Relaxed structures from a DFT study of a 5-layer stack of BN in Ab Ca Ab Ba Ac stacking; sites lettered from the bottom, anions in capitals

They can include metastable forms, forms that only their symmetry keeps from distorting, and reference structures, such as a clean host or a free molecule. Many lattices were held, and may come from another functional.

A free-standing sheet (5 B and 5 N atoms), relaxed in r2SCAN+rVV10:
10
Lattice="2.1632 -1.2489 0 2.1632 1.2489 0 0 0 27" pbc="T T F"
N 0 0 6.958
B 1.442 0 6.96
B 0 0 10.234
N 2.884 0 10.234
N 0 0 13.495
B 1.442 0 13.496
B 0 0 16.768
N 1.442 0 16.768
N 0 0 20.044
B 2.884 0 20.042

A free-standing sheet (5 B and 5 N atoms), relaxed in rev-vdW-DF2:
10
Lattice="2.1726 -1.2544 0 2.1726 1.2544 0 0 0 27" pbc="T T F"
N 0 0 6.965
B 1.448 0 6.966
B 0 0 10.234
N 2.897 0 10.234
N 0 0 13.493
B 1.448 0 13.494
B 0 0 16.769
N 1.448 0 16.769
N 0 0 20.038
B 2.897 0 20.038

A free-standing sheet (5 B and 5 N atoms), relaxed in optB86b-vdW:
10
Lattice="2.1739 -1.2551 0 2.1739 1.2551 0 0 0 27" pbc="T T F"
N 0 0 6.99
B 1.449 0 6.991
B 0 0 10.246
N 2.899 0 10.246
N 0 0 13.493
B 1.449 0 13.494
B 0 0 16.757
N 1.449 0 16.757
N 0 0 20.013
B 2.899 0 20.012

A free-standing sheet (5 B and 5 N atoms), relaxed in LDA:
10
Lattice="2.156 -1.2447 0 2.156 1.2447 0 0 0 27" pbc="T T F"
N 0 0 7.036
B 1.437 0 7.038
B 0 0 10.261
N 2.875 0 10.261
N 0 0 13.49
B 1.437 0 13.491
B 0 0 16.744
N 1.437 0 16.744
N 0 0 19.969
B 2.875 0 19.967
